Relaxed surfaces of TiVMoN3 (R3)

Miller indices refer to the conventional cell with roughly a = 4.9 Å, c = 8.1 Å. A slab's termination, or an adsorbate's site, needn't be the most stable one. Unless it was free, the lattice is the bulk crystal's, which may come from another functional.

A (11-20) slab (5 Mo, 15 N, 5 Ti and 5 V atoms), relaxed in PBEsol with the first 12 atoms held:
30
Lattice="3.8948 0 0 1.7704 5.8394 0 0 0 25.2056" pbc="T T F"
N 0.942 0.96 10.593
N 2.813 2.924 10.577
N 4.72 4.852 10.564
V 1.877 1.934 12.192
Mo 3.769 3.885 12.192
Ti 5.664 5.838 12.192
N 1.928 0.004 12.998
N 3.835 1.932 12.985
N 1.827 3.88 13.014
Mo 2.884 0.965 14.613
Ti 4.779 2.919 14.613
V 2.762 4.854 14.613
Ti 1.776 5.836 7.337
Mo 3.766 3.885 7.381
V 1.873 1.954 7.481
N 1.921 0.017 8.124
N 3.836 1.912 8.104
N 1.833 3.891 8.152
Mo 2.886 0.964 9.771
Ti 4.779 2.923 9.769
V 2.755 4.854 9.762
N 0.941 0.955 15.424
N 2.822 2.932 15.399
N 4.711 4.85 15.405
Ti 3.888 0.018 17.131
V 1.89 1.92 17.062
Mo 3.763 3.884 17.071
N 3.834 1.97 17.643
N 1.936 0.016 17.685
N 1.816 3.824 17.678

A (01-12) slab (5 Mo, 15 N, 5 Ti and 5 V atoms), relaxed in PBEsol with the first 10 atoms held:
30
Lattice="3.8948 0 0 0 4.8418 0 0 0 28.3143" pbc="T T F"
V 1.133 2.421 12.205
N 3.07 3.214 12.203
Ti 2.125 0 13.189
N 0.197 0.806 13.195
Mo 3.135 2.421 14.156
N 1.182 3.243 14.151
V 0.248 0 15.125
N 2.184 0.793 15.123
Ti 1.24 2.421 16.109
N 3.206 3.227 16.114
Ti 3.755 0.047 7.433
N 1.789 0.753 7.39
Mo 1.07 2.401 8.317
N 2.984 3.278 8.382
N 0.021 0.791 9.276
V 1.982 4.816 9.291
Ti 3.013 2.43 10.264
N 1.083 3.217 10.277
Mo 0.123 0 11.24
N 2.057 0.819 11.243
N 0.304 0.817 17.056
Mo 2.247 4.84 17.068
N 1.298 3.198 18.046
V 3.253 2.434 18.057
N 2.35 0.803 19.023
Ti 0.376 4.83 19.022
N 3.257 3.262 19.921
Mo 1.326 2.406 20.007
V 2.402 0.025 20.817
N 0.6 0.76 20.935

A (11-23) slab (6 Mo, 18 N, 6 Ti and 6 V atoms), relaxed in PBEsol with the first 12 atoms held:
36
Lattice="3.8948 0 0 -0.8852 7.8276 0 0 0 24.0478" pbc="T T F"
N 3.07 0.299 10.972
N 0.197 2.928 10.984
N 1.182 5.545 10.962
Ti 2.125 2.178 11.28
Mo 3.135 4.784 11.274
V 0.248 7.392 11.27
N 1.182 1.053 12.768
N 2.184 3.634 12.778
N -0.689 6.263 12.79
Mo 3.135 0.292 13.08
V 0.248 2.9 13.076
Ti 1.24 5.513 13.086
N -0.081 1.464 7.418
N 0.985 4.127 7.446
N 2.008 6.756 7.423
Ti 3.007 3.334 7.648
V 2.07 0.663 7.734
Mo 0.196 5.949 7.693
N 2.063 2.23 9.154
N 3.075 4.778 9.16
N 0.209 7.417 9.204
Mo 0.109 1.456 9.446
V 1.112 4.059 9.443
Ti 2.138 6.666 9.477
N 3.217 1.771 14.597
N 0.309 4.389 14.605
N 1.305 6.965 14.597
Ti 1.238 1.024 14.893
Mo 2.249 3.632 14.904
V -0.638 6.241 14.882
N -0.575 7.705 16.342
N 1.325 2.465 16.43
N 2.359 5.118 16.388
V 3.267 1.692 16.567
Mo 1.38 6.981 16.633
Ti 0.381 4.385 16.651

A (2-1-13) slab (6 Mo, 18 N, 6 Ti and 6 V atoms), relaxed in PBEsol with the first 12 atoms held:
36
Lattice="3.8948 0 0 0.8852 7.8276 0 0 0 24.0457" pbc="T T F"
Ti 1.769 2.178 10.972
Mo 0.76 4.784 10.966
V 3.647 7.392 10.962
N 3.698 1.432 11.278
N 2.713 4.02 11.268
N 1.71 6.656 11.256
Mo 0.76 0.292 12.772
V 3.647 2.9 12.768
Ti 2.655 5.513 12.778
N 1.71 2.163 13.062
N 0.689 4.767 13.084
N 3.598 7.355 13.074
Ti 0.908 3.352 7.396
Mo 3.775 5.967 7.413
V 1.897 0.69 7.487
N 2.825 2.588 7.649
N 4.757 7.823 7.629
N 1.857 5.193 7.687
V 2.757 4.058 9.138
Mo 3.765 1.455 9.151
Ti 1.769 6.662 9.171
N 0.837 3.328 9.418
N 1.834 0.684 9.465
N 3.708 5.924 9.461
Ti 2.661 1.021 14.584
Mo 1.63 3.625 14.593
V 4.515 6.228 14.6
N 0.704 0.282 14.87
N 3.597 2.876 14.871
N 2.594 5.49 14.882
V 0.722 1.731 16.299
Ti 3.552 4.358 16.408
Mo 2.561 7.011 16.362
N 2.505 0.965 16.616
N 1.47 3.512 16.636
N 4.394 6.212 16.604

A (3-1-21) slab (7 Mo, 21 N, 7 Ti and 7 V atoms), relaxed in PBEsol with the first 16 atoms held:
42
Lattice="3.8948 0 0 1.2391 9.0876 0 0 0 25.3477" pbc="T T F"
V 2.018 0.575 10.735
N 4.091 4.557 11
Mo 4.02 2.455 11.255
N 2.184 6.412 11.526
Ti 2.125 4.337 11.775
N 4.192 8.297 12.017
V 4.143 6.203 12.291
N 1.082 1.098 12.555
Mo 2.25 8.083 12.811
N 3.07 2.953 13.082
Ti 3.011 0.878 13.331
N 1.182 4.838 13.572
V 1.133 2.744 13.846
N 3.206 6.726 14.111
Mo 3.135 4.624 14.366
N 1.299 8.581 14.637
N 2.99 0.341 7.513
V 4.25 7.597 7.817
N 1.07 2.372 8.041
Mo 1.042 0.33 8.186
Ti 3.015 2.218 8.585
N 3.034 4.222 8.574
N 1.138 6.14 8.919
V 1.12 3.992 9.141
N 3.205 8.021 9.438
Mo 3.101 5.869 9.656
N 3.976 0.783 9.993
Ti 1.244 7.788 10.237
N 2.068 2.66 10.47
Ti 1.237 6.508 14.878
N 2.076 1.381 15.125
V 3.251 8.353 15.394
N 4.12 3.273 15.703
Mo 4.035 1.163 15.94
N 2.182 5.091 16.219
Ti 2.171 3.002 16.541
N 4.141 6.999 16.686
V 4.141 4.997 16.807
N 2.255 8.774 17.218
Mo 2.187 6.779 17.427
N 3.061 1.684 17.676
Ti 4.128 8.944 17.91

A (12-32) slab (7 Mo, 21 N, 7 Ti and 7 V atoms), relaxed in PBEsol with the first 16 atoms held:
42
Lattice="6.1019 0 0 1.13 6.1102 0 0 0 25.03" pbc="T T F"
N 6.013 0.606 10.807
Mo 2.891 5.705 10.792
V 3.526 3.027 11.282
N 1.693 4.037 11.273
Ti 4.18 0.355 11.78
N 2.322 1.387 11.773
Mo 5.942 3.786 12.269
N 4.092 4.798 12.284
N 4.744 2.119 12.75
V 0.475 1.108 12.759
N 6.503 5.579 13.25
Ti 2.259 4.547 13.257
Mo 2.891 1.868 13.746
N 1.041 2.88 13.761
N 1.693 0.2 14.227
V 4.656 5.3 14.236
Ti 7.118 6.066 7.471
Mo 1.676 3.408 7.911
N 6.08 4.491 7.905
N 0.602 1.7 8.36
V 2.332 0.785 8.465
Ti 4.238 4.204 8.756
N 2.341 5.217 8.762
Mo 4.822 1.511 9.323
N 2.985 2.539 9.301
V 6.587 4.948 9.817
N 4.744 5.959 9.79
Ti 1.131 2.276 10.316
N 5.361 3.327 10.281
Ti 5.323 2.621 14.737
N 3.464 3.665 14.698
N 4.087 0.952 15.204
Mo 7.082 6.034 15.238
N 5.836 4.372 15.619
V 1.613 3.391 15.771
N 0.318 1.71 16.245
Ti 2.205 0.772 16.29
N 2.226 5.087 16.534
Mo 4.066 4.268 16.649
N 3.055 2.515 17.031
V 4.525 1.368 17.086
N 4.726 5.961 17.473

A (21-31) slab (7 Mo, 21 N, 7 Ti and 7 V atoms), relaxed in PBEsol with the first 16 atoms held:
42
Lattice="3.8948 0 0 -1.2391 9.0876 0 0 0 25.3128" pbc="T T F"
N 0.942 0.061 10.732
V 2.762 4.034 10.977
N 2.813 1.958 11.24
Mo 0.76 5.914 11.496
N 0.825 3.82 11.74
Ti 2.655 7.797 12.017
N 2.713 5.69 12.287
V 1.877 0.575 12.532
N 0.689 7.587 12.795
Mo -0.126 2.455 13.052
N 3.835 0.361 13.296
Ti 1.769 4.337 13.572
N 1.827 2.231 13.843
V -0.248 6.203 14.088
N -0.197 4.128 14.351
Mo 1.645 8.083 14.608
Ti 2.566 8.801 7.436
N 2.724 7.002 7.722
V 1.812 1.865 8.008
N 0.638 9 8.11
Mo -0.117 3.705 8.463
N -0.076 1.643 8.611
Ti 1.827 5.689 8.821
N 1.838 3.533 9.165
V -0.244 7.499 9.412
N -0.176 5.415 9.66
Mo 2.88 0.301 9.941
N 1.712 7.279 10.192
Ti 0.884 2.169 10.475
N 1.7 5.987 14.851
Ti 0.875 0.891 15.123
N -0.295 7.847 15.378
V 2.734 2.777 15.659
N 2.805 0.677 15.926
Mo 0.751 4.631 16.206
N 0.766 2.525 16.379
N 2.676 4.392 16.799
Ti 2.652 6.484 16.757
V 0.668 8.315 17.132
N 0.704 6.349 17.302
Mo -0.033 1.092 17.611
N 2.617 8.312 17.798

A (10-10) slab (8 Mo, 24 N, 8 Ti and 8 V atoms), relaxed in PBEsol with the first 24 atoms held:
48
Lattice="4.8418 0 0 0 8.1359 0 0 0 24.51" pbc="T T F"
N 4.036 4.057 10.145
N 4.02 1.345 10.17
V 2.421 2.695 10.162
Mo 2.421 5.413 10.162
N 4.049 6.769 10.171
Ti 2.421 8.134 10.162
N 1.615 1.345 11.543
Mo 0 2.701 11.56
N 1.628 4.057 11.569
Ti 0 5.422 11.56
N 1.599 6.769 11.568
V 0 8.119 11.56
N 4.036 6.769 12.941
N 4.049 1.345 12.967
Ti 2.421 2.71 12.958
N 4.02 4.057 12.965
V 2.421 5.407 12.958
Mo 2.421 8.125 12.958
N 1.615 4.057 14.338
N 1.599 1.345 14.363
V 0 2.695 14.355
Mo 0 5.413 14.355
N 1.628 6.769 14.365
Ti 0 8.134 14.355
Ti 2.517 5.42 7.393
V 2.524 0.002 7.53
N 3.907 1.313 7.461
Mo 2.524 2.694 7.473
N 3.939 4.086 7.498
N 3.904 6.777 7.491
N 1.58 4.072 8.749
V 4.8 5.4 8.738
N 1.597 6.751 8.72
Mo 4.832 8.125 8.728
N 1.61 1.357 8.775
Ti 0 2.718 8.753
N 4.021 1.36 15.747
Mo 2.394 2.702 15.794
N 4.035 4.052 15.793
Ti 2.421 5.427 15.775
N 3.998 6.77 15.77
V 2.413 8.117 15.762
N 1.486 4.079 17.038
V 0.173 5.436 17.001
N 1.498 6.778 17.012
Mo 0.083 8.123 17.046
N 1.517 1.323 17.055
Ti 0.061 2.72 17.115
